Relaxed point defects in Zn3TeS2 (Cc)

Each is one defect in a periodic cell, named by the atoms that it adds and removes. Nearby atoms may have rearranged, and its site needn't be the most stable one. Unless it was free, the lattice is the bulk crystal's, which may come from another functional.

P in place of one S atom (PS15Te8Zn24, charge +1), relaxed in r2SCAN:
48
Lattice="-5.7241 5.9734 6.4965 -5.7241 -5.9734 6.4965 8.0595 5.9734 6.4905" pbc="T T T"
Zn -1.131 -0.912 3.241
Zn -0.877 2.808 3.295
S -2.121 1.014 4.153
S 1.304 3.1 4.171
Zn -5.343 -1.815 6.468
Zn -2.388 1.055 6.502
Zn 1.369 3.13 6.53
Zn -5.361 3.205 6.52
Zn 4.826 4.748 6.66
Zn -2.003 4.896 6.666
S 3.665 2.826 7.343
Te -6.183 0.848 7.368
Te 0.107 1.011 7.379
S -3.195 3.079 7.401
S 0.196 4.99 7.388
P -3.912 -0.411 7.527
Zn 3.699 2.735 9.701
Zn 0.012 4.955 9.737
Zn -3.599 -0.837 9.804
Zn -3.177 2.865 9.766
Zn 0.275 8.844 9.813
Zn -6.527 1.204 9.922
Zn 0.222 1.172 9.963
Zn -3.165 7.25 9.978
Zn 3.719 7.17 9.992
S -7.839 3.055 10.502
Te 2.496 4.879 10.516
Te -7.82 -0.985 10.571
Te -1.06 -1.022 10.58
S 2.466 0.956 10.607
S -0.979 3.054 10.636
Te -4.388 5.013 10.604
S -0.911 6.961 10.611
S 2.487 9.041 10.634
S -4.4 1.131 10.803
Zn -7.489 2.782 12.737
Zn -1.35 6.86 12.854
Zn 2.276 0.856 12.954
Zn -0.909 3.095 12.979
Zn -4.521 0.988 13.12
Zn -4.33 4.819 13.185
Te -2.073 0.986 13.917
Te -9.027 1.123 13.874
S 1.251 2.738 13.891
S -5.527 2.953 13.914
S -2.075 4.944 13.867
S 1.332 10.869 13.856
Zn -2.24 4.99 16.245

P in place of one S atom (PS31Te16Zn48, charge -1), relaxed in r2SCAN:
96
Lattice="4.5564 0 -12.9901 -13.7836 0 0.006 -6.8918 11.9468 0.003" pbc="T T T"
Zn -9.218 0.996 -12.981
Zn -2.352 0.969 -12.984
Zn -5.565 3.163 -12.964
Zn 1.362 3.165 -12.982
Zn -8.972 9.13 -12.973
Zn -2.079 9.141 -12.974
Zn -8.983 4.756 -12.765
Zn -2.101 4.773 -12.782
Zn -12.44 10.745 -12.779
Zn -5.537 10.755 -12.779
Te -6.758 1.008 -12.11
Te 0.12 1.032 -12.121
S -10.244 2.91 -12.106
S -3.344 2.91 -12.106
S -6.756 5.013 -12.128
S 0.125 4.984 -12.113
Te -10.202 6.995 -12.112
Te -3.314 7.01 -12.121
S -13.663 8.868 -12.099
S -6.769 8.889 -12.102
S -10.209 10.946 -12.108
S -3.312 10.966 -12.111
Zn -10.04 2.791 -9.689
Zn -3.255 2.815 -9.719
Zn -6.984 4.957 -9.731
Zn -0.029 5.006 -9.737
Zn -13.572 8.78 -9.716
Zn -6.664 8.787 -9.72
Zn -10.361 10.96 -9.738
Zn -3.453 10.991 -9.731
Zn 0.198 1.209 -9.532
Zn -6.689 1.276 -9.497
Zn -10.127 7.165 -9.519
Zn -3.239 7.171 -9.526
S -4.439 0.965 -8.871
S 2.409 0.982 -8.868
P -7.918 3.076 -8.852
S -1.038 3.072 -8.858
Te -11.359 4.941 -8.882
Te -4.465 4.962 -8.878
S -7.903 6.995 -8.86
S -1.017 6.959 -8.865
S -11.365 9.036 -8.852
S -4.462 9.049 -8.856
Te -14.771 10.919 -8.876
Te -7.898 10.922 -8.868
Zn -7.829 3.18 -6.56
Zn -11.487 0.967 -6.508
Zn -4.624 0.991 -6.513
Zn -0.911 3.163 -6.485
Zn -14.955 6.939 -6.503
Zn -8.075 6.932 -6.505
Zn -11.259 9.141 -6.48
Zn -4.365 9.133 -6.482
Zn -11.263 4.779 -6.301
Zn -4.39 4.756 -6.304
Zn -14.723 10.751 -6.293
Zn -7.825 10.752 -6.286
Te -9.036 1.029 -5.606
Te -2.152 1.035 -5.623
S -12.494 2.904 -5.608
S -5.615 2.902 -5.591
S -9.06 4.998 -5.584
S -2.157 4.981 -5.623
Te -12.493 7.008 -5.616
Te -5.601 7 -5.625
S -15.946 8.869 -5.605
S -9.055 8.883 -5.606
S -12.489 10.965 -5.617
S -5.6 10.956 -5.616
Zn -2.299 4.997 -3.26
Zn -12.646 10.984 -3.257
Zn -5.745 10.98 -3.255
Zn -12.391 2.811 -3.236
Zn -5.503 2.81 -3.243
Zn -9.216 5.012 -3.246
Zn -15.84 8.779 -3.235
Zn -8.945 8.79 -3.237
Zn -8.967 1.198 -3.04
Zn -2.067 1.202 -3.042
Zn -12.41 7.171 -3.038
Zn -5.517 7.168 -3.046
S -6.738 0.991 -2.359
S 0.159 0.99 -2.373
S -10.193 3.069 -2.357
S -3.302 3.069 -2.366
Te -13.624 4.942 -2.368
Te -6.741 4.943 -2.372
S -10.184 6.982 -2.368
S -3.289 6.954 -2.372
S -13.635 9.046 -2.361
S -6.741 9.043 -2.363
Te -17.069 10.904 -2.371
Te -10.181 10.922 -2.373
Zn -17.219 6.939 0
Zn -10.337 6.954 -0.01

P in place of one S atom (PS31Te16Zn48, atomic moments summing to 0.6 μB), relaxed in r2SCAN:
96
Lattice="4.5564 0 -12.9901 -13.7836 0 0.006 -6.8918 11.9468 0.003" pbc="T T T"
Zn -9.241 0.994 -12.978
Zn -5.56 3.179 -12.958
Zn 1.333 3.166 -12.984
Zn -8.974 9.134 -12.974
Zn -2.101 9.138 -12.974
Zn -8.991 4.767 -12.772
Zn -2.103 4.774 -12.783
Zn -12.437 10.747 -12.762
Zn -5.542 10.75 -12.781
Te -6.774 1.027 -12.09
Te 0.115 1.027 -12.121
S -10.259 2.916 -12.121
S -3.345 2.908 -12.108
S -6.772 5.005 -12.106
S 0.119 4.994 -12.113
Te -10.21 7.004 -12.114
Te -3.326 7 -12.113
S -13.673 8.88 -12.108
S -6.774 8.883 -12.103
S -10.215 10.957 -12.113
S -3.32 10.967 -12.107
Zn -10.077 2.784 -9.738
Zn -3.258 2.809 -9.724
Zn -6.995 4.997 -9.707
Zn -0.031 4.996 -9.745
Zn -13.565 8.765 -9.725
Zn -6.664 8.792 -9.727
Zn -10.359 10.949 -9.743
Zn -3.488 10.981 -9.74
Zn -6.692 1.195 -9.45
Zn 0.187 1.21 -9.536
Zn -10.128 7.166 -9.525
Zn -3.236 7.172 -9.529
S -4.444 0.955 -8.864
S 2.406 0.982 -8.876
P -7.934 3.048 -8.884
S -1.047 3.071 -8.859
Te -11.353 4.938 -8.868
Te -4.477 4.951 -8.885
S -7.908 7.005 -8.852
S -1.012 6.951 -8.864
S -11.371 9.031 -8.855
S -4.467 9.037 -8.851
Te -14.798 10.894 -8.876
Te -7.901 10.923 -8.866
Zn -11.513 0.971 -6.518
Zn -4.599 0.976 -6.502
Zn -7.759 3.172 -6.539
Zn -0.913 3.167 -6.487
Zn -14.952 6.947 -6.5
Zn -8.073 6.941 -6.496
Zn -11.252 9.137 -6.481
Zn -4.371 9.133 -6.481
Zn -11.258 4.771 -6.291
Zn -4.377 4.772 -6.301
Zn -14.715 10.75 -6.283
Zn -7.82 10.747 -6.285
Te -9.043 1.029 -5.633
Te -2.138 1.03 -5.622
S -12.496 2.903 -5.604
S -5.592 2.9 -5.591
S -9.037 4.975 -5.612
S -2.151 4.988 -5.623
Te -12.486 7.002 -5.629
Te -5.601 7 -5.622
S -15.949 8.884 -5.597
S -9.054 8.882 -5.602
S -12.487 10.961 -5.622
S -5.595 10.961 -5.612
Zn -9.201 5.006 -3.254
Zn -2.304 5.005 -3.262
Zn -12.637 10.977 -3.261
Zn -5.769 10.985 -3.253
Zn -12.407 2.812 -3.232
Zn -5.488 2.809 -3.232
Zn -15.836 8.783 -3.224
Zn -8.95 8.784 -3.234
Zn -8.945 1.229 -3.037
Zn -2.071 1.201 -3.039
Zn -12.409 7.173 -3.043
Zn -5.519 7.173 -3.044
S -6.733 0.989 -2.375
S 0.153 0.992 -2.36
S -10.2 3.072 -2.355
S -3.296 3.074 -2.365
Te -13.626 4.948 -2.372
Te -6.735 4.938 -2.377
S -10.186 6.966 -2.373
S -3.292 6.968 -2.375
S -13.637 9.049 -2.362
S -6.744 9.047 -2.359
Te -17.074 10.947 -2.377
Te -10.179 10.917 -2.374
Zn -6.902 0.975 -0.007
Zn -17.224 6.943 -0.006
Zn -10.347 6.944 -0.01

One interstitial H atom (HS16Te8Zn24, charge +1), loosely relaxed in r2SCAN:
49
Lattice="-5.7241 5.9734 6.4965 -5.7241 -5.9734 6.4965 8.0595 5.9734 6.4905" pbc="T T T"
Zn -1.131 -1.043 3.238
S -2.19 0.887 4.132
H 0.345 2.977 4.113
S 1.676 3.119 4.321
Zn -2.286 0.971 6.521
Zn -5.472 3.138 6.512
Zn -5.485 -1.197 6.72
Zn 4.862 4.762 6.719
Zn 1.518 3.177 6.756
Zn -2.036 4.737 6.752
S -3.254 -1.009 7.383
Te 0.196 1.023 7.356
S -3.281 2.891 7.387
S 0.191 4.98 7.398
S 3.709 2.879 7.454
Zn -7.369 -3.253 9.418
Zn -3.314 -0.841 9.719
Zn -3.19 2.809 9.75
Zn 3.781 2.776 9.813
Zn 0.021 4.985 9.761
Zn 0.3 8.774 9.764
Zn -6.603 1.185 9.942
Zn 0.291 1.198 9.943
Zn -3.114 7.062 9.941
Zn 3.611 7.092 9.968
Te -7.82 -1.058 10.643
Te -0.893 -1.032 10.633
S -4.395 0.997 10.649
S 2.514 0.968 10.619
S -0.986 3.039 10.582
Te -4.406 4.93 10.638
Te 2.477 4.867 10.63
S -0.913 6.95 10.644
S 2.494 9.014 10.637
S -7.821 3.023 10.676
Zn -0.933 3.145 12.915
Zn 2.341 0.902 12.969
Zn -4.553 0.968 13.02
Zn -7.73 3.141 13.045
Zn -1.092 6.908 13.007
Zn -4.314 4.757 13.221
S 1.296 2.875 13.743
Te -8.983 1.015 13.866
Te -2.089 1.009 13.87
S -5.539 2.899 13.899
S -2.086 4.957 13.878
Te 1.369 6.981 13.867
S 1.364 10.919 13.873
Zn -2.255 4.98 16.247

One interstitial H atom (HS16Te8Zn24, atomic moments summing to 0.7 μB), relaxed in r2SCAN:
49
Lattice="-5.7241 5.9734 6.4965 -5.7241 -5.9734 6.4965 8.0595 5.9734 6.4905" pbc="T T T"
Zn -1.131 -0.946 3.233
Zn -0.924 2.859 3.292
S -2.133 1.002 4.112
S 1.298 3.099 4.113
Zn -2.266 0.973 6.466
Zn -5.482 3.162 6.498
Zn 1.473 3.16 6.472
Zn -5.483 -1.174 6.67
Zn 4.858 4.784 6.691
Zn -1.99 4.788 6.951
S -3.254 -0.98 7.349
Te 0.204 1.053 7.346
S 0.337 5.017 7.28
S -3.289 2.87 7.367
S 3.648 2.913 7.371
H -1.897 4.981 8.726
Zn -0.196 5.011 9.626
Zn -3.424 -0.952 9.719
Zn -3.177 2.816 9.744
Zn 0.284 8.802 9.737
Zn 3.7 2.862 9.756
Zn 0.266 1.205 9.937
Zn -3.195 7.233 9.944
Zn -6.669 1.201 9.985
Zn 3.676 7.139 9.957
Te -0.956 -1.018 10.597
S -4.412 1.011 10.586
S 2.488 1.024 10.625
S -0.978 3.035 10.649
S -7.862 3.107 10.617
Te 2.382 4.946 10.58
Te -4.389 4.974 10.599
S -0.972 7.017 10.627
S 2.48 9.038 10.615
Te -7.855 -1.011 10.755
Zn -4.492 1.034 12.936
Zn 2.297 1.004 12.987
Zn -7.714 3.205 12.978
Zn -0.844 3.181 13.022
Zn -1.095 6.943 13
Zn -4.291 4.801 13.191
S 1.366 10.964 13.849
Te -2.057 1.047 13.862
Te -9.002 1.111 13.852
S -5.522 2.931 13.855
S 1.347 2.953 13.898
S -2.074 4.992 13.901
Te 1.358 7.007 13.889
Zn -2.233 5.022 16.285

One interstitial Mg atom (MgS16Te8Zn24, charge +2), loosely relaxed in r2SCAN:
49
Lattice="-5.7241 5.9734 6.4965 -5.7241 -5.9734 6.4965 8.0595 5.9734 6.4905" pbc="T T T"
Zn -1.257 -0.946 3.322
Zn -0.879 2.831 3.257
S -2.139 1.038 4.127
S 1.306 3.073 4.132
Zn -1.95 -2.653 6.455
Zn -2.245 0.915 6.462
Zn 1.438 3.167 6.499
Zn -1.901 4.756 6.625
Zn -5.483 -1.214 6.696
Zn 4.733 4.756 6.656
S -3.263 -0.973 7.377
Te 0.176 1.063 7.379
S -3.282 2.924 7.386
S 3.617 2.887 7.38
S 0.237 4.983 7.39
Mg -4.457 4.867 8.133
Zn -3.407 -0.98 9.75
Zn 3.699 2.823 9.743
Zn 0.236 8.757 9.746
Zn 0.035 5.003 9.753
Zn -3.124 2.748 9.889
Zn 3.697 7.15 9.924
Zn -6.619 1.207 9.966
Zn 0.243 1.213 9.963
Zn -3.163 7.224 9.985
S 2.462 9.027 10.527
Te -7.847 -1.019 10.594
Te -0.938 -1.031 10.591
S -4.404 0.974 10.628
S 2.486 0.997 10.587
S -7.868 3.057 10.628
S -0.953 3.08 10.648
Te 2.494 4.945 10.616
S -0.96 6.949 10.626
Te -4.423 4.961 10.755
Zn 2.43 8.956 12.805
Zn 2.309 1.077 12.897
Zn -4.53 0.965 12.988
Zn -0.858 3.156 13.014
Zn -1.123 6.943 12.982
Zn -4.321 4.786 13.452
Te -8.921 1.099 13.825
S 1.357 10.959 13.833
Te -2.073 1.028 13.852
S -5.561 2.893 13.869
S 1.341 2.919 13.882
S -2.078 4.98 13.875
Te 1.332 6.952 13.882
Zn -2.246 5.016 16.235

One interstitial Mg atom (MgS16Te8Zn24), loosely relaxed in r2SCAN:
49
Lattice="-5.7241 5.9734 6.4965 -5.7241 -5.9734 6.4965 8.0595 5.9734 6.4905" pbc="T T T"
Zn -0.918 2.77 3.249
Zn -1.158 -0.971 3.298
S -2.165 0.987 4.129
S 1.271 3.044 4.05
Zn 1.321 3.204 6.391
Zn -2.296 0.978 6.491
Zn -5.475 3.234 6.508
Zn 4.803 4.798 6.642
Zn -5.474 -1.263 6.668
Zn -2.079 4.804 6.805
S 3.494 2.983 7.169
Te 0.166 1.051 7.333
S -3.272 -0.993 7.359
S -3.301 2.913 7.382
S 7.001 4.941 7.418
S 0.162 4.997 7.366
Zn -3.457 -0.998 9.705
Mg 3.696 2.685 9.701
Zn -3.218 2.833 9.745
Zn 0.029 4.988 9.724
Zn 0.278 8.809 9.742
Zn 0.12 1.199 9.922
Zn -3.197 7.18 9.89
Zn -6.553 1.216 10.023
Zn 3.676 7.189 9.957
S -0.962 6.971 10.522
Te -1.009 -1.043 10.564
S -4.358 0.98 10.635
S -1.025 3.091 10.577
Te 2.48 4.943 10.583
Te -4.411 4.977 10.597
S 2.465 9.068 10.627
Te -7.807 -1.112 10.708
S -7.769 3.091 10.733
S 2.228 0.983 10.783
Zn -1.225 7.003 12.819
Zn -0.908 3.134 12.933
Zn -4.556 0.972 13.007
Zn 2.177 0.957 13.08
Zn -7.725 3.167 13.062
Zn -4.366 4.783 13.169
Te -9.06 1.052 13.817
S -2.122 4.936 13.766
Te 1.424 6.987 13.792
Te -2.102 1.037 13.868
S -5.534 2.907 13.883
S 1.272 2.942 13.889
Zn -0.765 6.694 15.337
Zn -2.374 5.105 16.332

One interstitial Mg atom (MgS16Te8Zn24, charge +1, atomic moments summing to 0.6 μB), loosely relaxed in r2SCAN:
49
Lattice="-5.7241 5.9734 6.4965 -5.7241 -5.9734 6.4965 8.0595 5.9734 6.4905" pbc="T T T"
Zn -0.924 2.766 3.228
Zn -1.132 -0.947 3.288
S -2.159 0.994 4.131
S 1.251 3.068 4.076
Zn 1.332 3.189 6.426
Zn -2.307 0.983 6.489
Zn -5.49 3.257 6.546
Zn -5.477 -1.276 6.663
Zn 4.812 4.814 6.658
Zn -2.101 4.814 6.812
S 3.538 2.954 7.22
S 0.145 4.994 7.344
S -3.283 -0.984 7.351
Te 0.147 1.067 7.358
S -3.314 2.919 7.382
S 7.016 4.983 7.409
Zn -3.457 -0.994 9.701
Mg 3.732 2.739 9.711
Zn 0.008 4.973 9.705
Zn 0.25 8.82 9.726
Zn -3.198 2.827 9.755
Zn 0.161 1.204 9.943
Zn -3.239 7.199 9.897
Zn 3.686 7.153 9.949
Zn -6.545 1.258 10.024
S -0.985 6.97 10.484
Te -1.005 -1.028 10.578
S -4.367 0.981 10.629
S -1.01 3.084 10.611
Te 2.459 4.937 10.583
Te -4.391 4.973 10.615
Te -7.846 -1.086 10.668
S 2.331 0.956 10.707
S -7.782 3.101 10.699
S 2.427 8.983 10.674
Zn -1.21 7.04 12.746
Zn -4.576 0.979 13
Zn 2.24 0.968 13.036
Zn -0.889 3.143 12.965
Zn -7.731 3.184 13.048
Zn -4.388 4.822 13.196
Te -9.047 1.065 13.824
S -2.102 4.991 13.832
Te 1.388 6.983 13.803
Te -2.116 1.047 13.863
S -5.539 2.924 13.873
S 1.287 2.927 13.875
Zn -0.737 6.523 15.265
Zn -2.437 4.961 16.385

One interstitial Li atom (LiS16Te8Zn24, charge -1), loosely relaxed in r2SCAN:
49
Lattice="-5.7241 5.9734 6.4965 -5.7241 -5.9734 6.4965 8.0595 5.9734 6.4905" pbc="T T T"
Zn -0.316 1.78 2.547
Zn -1.02 -0.556 3.256
S 1.503 3.116 4.411
S -2.441 0.926 4.469
Li -0.752 2.553 4.951
Zn -5.525 3.161 6.534
Zn -5.532 -1.167 6.689
Zn -2.545 0.89 6.739
Zn 1.534 3.227 6.729
Zn -2.096 4.818 6.66
Zn 4.844 4.812 6.742
S 7.072 4.998 7.337
Te 0.105 1.064 7.393
S 0.143 5.011 7.422
S 3.703 2.928 7.5
S -3.339 2.969 7.464
S -3.365 -1.097 7.558
Zn -3.237 2.816 9.81
Zn -0.022 5.006 9.779
Zn 0.224 8.835 9.814
Zn -3.449 -0.944 9.914
Zn 3.836 2.873 9.869
Zn 0.308 1.256 9.981
Zn -3.202 7.191 10.047
Zn 3.58 7.211 10.022
Zn -6.726 1.207 10.071
S 2.56 0.999 10.543
Te -7.753 -1.145 10.57
S -1.028 3.066 10.595
Te 2.445 4.957 10.594
Te -0.933 -0.94 10.66
S -4.459 1.016 10.699
S -7.776 3.2 10.672
Te -4.355 4.942 10.725
S -0.943 6.983 10.667
S 2.417 9.1 10.656
Zn 2.298 0.973 12.861
Zn -0.97 3.201 12.939
Zn -7.783 3.167 13.018
Zn -1.093 6.963 13.033
Zn -4.573 1.003 13.066
Zn -4.359 4.806 13.293
S 1.235 2.956 13.554
Te -9.014 1.038 13.905
Te -2.104 1.061 13.916
S -5.593 2.936 13.946
S -2.114 5.016 13.894
Te 1.356 7.005 13.934
Zn -2.158 4.977 16.273

One interstitial Li atom (LiS32Te16Zn48, charge +1), relaxed in r2SCAN:
97
Lattice="4.5564 0 -12.9901 -13.7836 0 0.006 -6.8918 11.9468 0.003" pbc="T T T"
Zn -9.025 4.734 -12.811
Zn -2.1 4.755 -12.791
Zn -12.44 10.752 -12.782
Zn -5.521 10.787 -12.794
Te -6.769 1.027 -12.105
Te 0.118 1.028 -12.105
S -10.235 2.896 -12.098
S -3.334 2.906 -12.1
S -6.77 4.995 -12.095
S 0.123 4.974 -12.112
Te -10.304 7 -12.14
Te -3.278 6.998 -12.105
S -13.678 8.89 -12.1
S -6.769 8.874 -12.106
S -10.213 10.962 -12.105
S -3.309 10.96 -12.107
Li -7.837 6.955 -11.265
Zn -10.117 2.804 -9.728
Zn -3.211 2.799 -9.728
Zn -6.853 4.897 -9.668
Zn -0.029 4.998 -9.744
Zn -13.57 8.778 -9.726
Zn -6.599 8.875 -9.652
Zn -10.367 10.968 -9.743
Zn -3.445 10.994 -9.744
Zn -6.668 1.179 -9.523
Zn 0.224 1.218 -9.525
Zn -10.182 7.171 -9.511
Zn -3.22 7.183 -9.524
S -4.443 0.984 -8.862
S 2.445 0.991 -8.862
S -1.016 3.069 -8.851
Te -11.346 4.934 -8.864
Te -4.404 4.943 -8.851
S -7.881 6.963 -8.887
S -1.001 6.958 -8.857
Te -14.777 10.911 -8.857
Te -7.903 10.949 -8.853
S -7.919 3.028 -8.833
S -11.368 9.045 -8.847
S -4.422 9.057 -8.834
Zn -11.5 0.977 -6.493
Zn -4.603 0.972 -6.498
Zn -7.803 3.141 -6.457
Zn -0.916 3.164 -6.473
Zn -14.946 6.946 -6.488
Zn -8.056 6.947 -6.457
Zn -11.263 9.141 -6.469
Zn -4.355 9.145 -6.455
Zn -11.27 4.766 -6.279
Zn -4.366 4.758 -6.264
Zn -14.711 10.742 -6.271
Zn -7.818 10.756 -6.269
Te -9.04 1.018 -5.609
Te -2.145 1.032 -5.612
S -12.498 2.906 -5.602
S -5.602 2.899 -5.602
S -9.037 4.977 -5.627
S -2.143 4.985 -5.606
Te -12.479 6.999 -5.624
Te -5.585 6.995 -5.635
S -15.941 8.877 -5.596
S -9.054 8.885 -5.616
S -12.485 10.961 -5.609
S -5.592 10.962 -5.611
Zn -9.182 4.989 -3.268
Zn -12.648 10.981 -3.25
Zn -12.399 2.805 -3.233
Zn -5.503 2.804 -3.233
Zn -2.308 4.995 -3.247
Zn -15.854 8.791 -3.23
Zn -8.942 8.798 -3.247
Zn -5.75 10.976 -3.25
Zn -5.528 7.181 -3.053
Zn -8.964 1.205 -3.031
Zn -2.069 1.206 -3.034
Zn -12.41 7.182 -3.046
S -6.738 0.99 -2.365
S 0.157 0.989 -2.369
S -10.197 3.073 -2.362
S -3.303 3.066 -2.361
Te -13.621 4.949 -2.385
Te -6.726 4.945 -2.381
S -10.172 6.962 -2.408
S -3.301 6.962 -2.379
S -13.644 9.042 -2.366
S -6.749 9.044 -2.365
Te -17.071 10.923 -2.37
Te -10.18 10.919 -2.38
Zn -10.23 6.956 -0.083
Zn -13.782 0.975 -0.009
Zn -6.895 0.976 -0.01
Zn -10.075 3.124 -0.007
Zn -3.209 3.15 0.001
Zn -17.356 6.945 -0.047
Zn -6.647 9.146 -0.001
Zn -13.581 9.155 -0.018

One interstitial Fe atom (FeS16Te8Zn24, charge +2, atomic moments summing to 3.7 μB), loosely relaxed in r2SCAN:
49
Lattice="-5.7241 5.9734 6.4965 -5.7241 -5.9734 6.4965 8.0595 5.9734 6.4905" pbc="T T T"
Zn -1.121 -0.986 3.27
S -2.109 1.035 4.188
S 1.259 3.049 4.19
Fe -0.872 2.823 5.549
Zn -5.535 3.146 6.539
Zn -2.446 0.862 6.623
Zn -5.501 -1.176 6.689
Zn 1.588 3.232 6.65
Zn 4.872 4.814 6.704
Zn -2.112 4.847 6.872
S -3.297 -1.083 7.444
Te 0.17 1.042 7.386
S -3.3 2.898 7.408
S 3.704 2.912 7.413
S 0.186 4.979 7.379
S 7.079 4.983 7.4
Zn -6.656 -3.166 9.475
Zn -3.442 -0.946 9.819
Zn -3.168 2.812 9.804
Zn 3.737 2.827 9.794
Zn 0.02 5.013 9.784
Zn 0.26 8.779 9.786
Zn -6.588 1.246 9.978
Zn 0.249 1.214 10.038
Zn -3.188 7.15 9.994
Zn 3.679 7.203 9.985
Te -0.965 -1.023 10.613
S 2.502 0.987 10.596
S -0.977 3.079 10.629
Te -4.401 4.941 10.635
Te 2.497 4.959 10.608
S -0.965 6.968 10.642
Te -7.83 -1.056 10.664
S -4.394 1.007 10.672
S -7.851 3.069 10.658
S 2.453 9.036 10.67
Zn 2.335 0.915 12.946
Zn -4.534 1.002 13.031
Zn -7.723 3.141 13.01
Zn -0.938 3.162 12.984
Zn -1.104 6.923 12.994
Zn -4.302 4.721 13.195
S 1.322 2.896 13.729
Te -2.082 1.034 13.907
Te -9.018 1.075 13.9
S -5.556 2.913 13.914
S -2.104 4.99 13.903
Te 1.34 6.979 13.906
Zn -2.312 4.967 16.25

One interstitial Fe atom (FeS16Te8Zn24, charge +4, atomic moments summing to 3.7 μB), loosely relaxed in r2SCAN:
49
Lattice="-5.7241 5.9734 6.4965 -5.7241 -5.9734 6.4965 8.0595 5.9734 6.4905" pbc="T T T"
Zn -0.86 2.827 3.249
Zn -1.265 -0.978 3.327
S -2.114 1.025 4.115
S 1.324 3.062 4.114
Zn -1.911 -2.642 6.445
Zn -2.235 0.866 6.449
Zn 1.468 3.15 6.485
Zn -1.892 4.728 6.629
Zn -5.473 -1.233 6.72
Zn 4.717 4.729 6.663
Te 0.184 1.041 7.348
S -3.253 -1.004 7.378
S 3.637 2.86 7.381
S -3.311 2.987 7.411
S 0.248 4.949 7.377
Fe -4.444 4.879 8.143
Zn 3.714 2.815 9.747
Zn 0.029 4.983 9.738
Zn 0.26 8.745 9.739
Zn -3.378 -0.99 9.761
Zn -3.106 2.735 9.886
Zn -6.593 1.18 9.981
Zn 0.276 1.201 9.96
Zn 3.718 7.149 9.962
Zn -3.118 7.25 10.019
S 2.481 9.016 10.515
Te -7.83 -1.029 10.582
Te -0.906 -1.033 10.592
S -4.376 0.963 10.618
S 2.508 0.987 10.576
S -7.852 3.021 10.631
S -0.94 3.052 10.631
Te 2.499 4.956 10.591
S -0.935 6.935 10.617
Te -4.412 4.974 10.701
Zn 2.456 8.961 12.8
Zn 2.306 1.05 12.874
Zn -4.519 0.925 12.98
Zn -0.838 3.144 13.003
Zn -1.117 6.909 12.977
Zn -4.318 4.752 13.475
Te -8.927 1.031 13.835
Te -2.05 0.996 13.849
S -5.546 2.855 13.854
S 1.363 2.894 13.866
S -2.075 4.952 13.857
Te 1.353 6.93 13.857
S 1.437 10.936 13.854
Zn -2.234 5.005 16.226

One interstitial Fe atom (FeS16Te8Zn24, atomic moments summing to 2 μB), loosely relaxed in r2SCAN:
49
Lattice="-5.7241 5.9734 6.4965 -5.7241 -5.9734 6.4965 8.0595 5.9734 6.4905" pbc="T T T"
Zn -1.036 2.763 3.123
Zn -1.137 -0.982 3.274
S 1.26 3.008 3.662
S -2.142 0.97 4.14
Zn 1.407 3.231 5.835
Zn -5.717 -5.022 6.534
Zn -2.219 1.005 6.52
Zn -5.484 3.139 6.555
Zn -5.482 -1.212 6.732
Zn -2.042 4.713 6.732
Zn 4.86 4.761 6.788
S -3.229 -0.965 7.327
Te 0.242 1.129 7.391
S -3.292 2.889 7.429
S 0.094 5.077 7.545
S 3.771 2.879 7.578
Fe 1.64 3.472 8.037
Zn -3.392 -0.916 9.67
Zn -3.213 2.8 9.807
Zn 0.263 8.821 9.811
Zn 3.825 2.725 9.905
Zn -0.088 5.059 9.877
Zn -3.147 7.062 9.858
Zn -6.616 1.161 9.991
Zn 0.263 1.224 9.983
Zn 3.676 7.144 9.985
Te -7.828 -1.083 10.635
Te 2.461 4.892 10.628
Te -0.979 -1.014 10.676
S 2.49 0.947 10.673
S -4.402 0.961 10.684
S -7.783 3.051 10.706
S -1.014 3.063 10.667
Te -4.408 4.945 10.673
S -0.996 7.031 10.722
S 2.469 9.011 10.676
Zn -0.931 3.143 13.014
Zn -4.582 0.982 13.079
Zn -7.715 3.162 13.068
Zn -1.124 6.926 13.086
Zn -4.332 4.836 13.277
Te -8.952 0.991 13.798
S 1.292 2.898 13.786
Te -2.105 1.015 13.907
S -5.537 2.949 13.943
S -2.097 4.964 13.929
Te 1.367 6.97 13.897
S 1.378 10.947 13.902
Zn -2.248 4.962 16.293

One interstitial Fe atom (FeS16Te8Zn24, charge -2, atomic moments summing to 1.9 μB), loosely relaxed in r2SCAN:
49
Lattice="-5.7241 5.9734 6.4965 -5.7241 -5.9734 6.4965 8.0595 5.9734 6.4905" pbc="T T T"
Zn -1.233 -0.943 3.25
Zn -0.869 2.832 3.345
S -2.164 1.016 4.11
S 1.337 3.129 4.13
Zn -2.328 0.987 6.468
Zn 1.549 3.185 6.471
Zn -5.414 -1.199 6.642
Zn 4.796 4.807 6.71
Zn -1.581 4.75 6.804
S -3.569 2.813 7.045
S 7.026 4.979 7.349
S 0.633 5.088 7.294
S -3.212 -1.001 7.378
Te 0.157 1.124 7.39
S 3.686 2.885 7.415
Fe -3.264 4.494 8.381
Zn -1.082 4.8 9.369
Zn -3.397 -0.914 9.743
Zn 0.209 8.716 9.697
Zn 3.679 2.892 9.811
Zn -6.594 1.231 9.924
Zn -2.841 2.816 9.937
Zn 0.312 1.173 9.998
Zn 3.623 7.083 10.034
Zn -3.184 7.226 9.956
S 2.395 9.031 10.502
Te -0.939 -1.051 10.609
S -4.333 1.087 10.558
S -7.87 3.06 10.628
Te 2.35 4.932 10.609
Te -4.53 5.058 10.635
Te -7.783 -0.987 10.704
S 2.53 0.982 10.651
S -0.99 6.956 10.651
S -0.715 2.97 10.957
Zn 2.363 9.087 12.839
Zn -4.383 1.073 12.882
Zn 2.281 1.003 13.014
Zn -7.756 3.126 13.003
Zn -1.12 6.919 12.988
Zn -0.741 3.2 13.235
Zn -4.358 4.827 13.225
S -5.547 2.906 13.828
Te -9.064 1.051 13.855
Te -2.014 1.088 13.937
S -2.125 4.997 13.925
Te 1.306 6.94 13.858
S 1.439 2.954 13.995
Zn -2.211 4.998 16.3
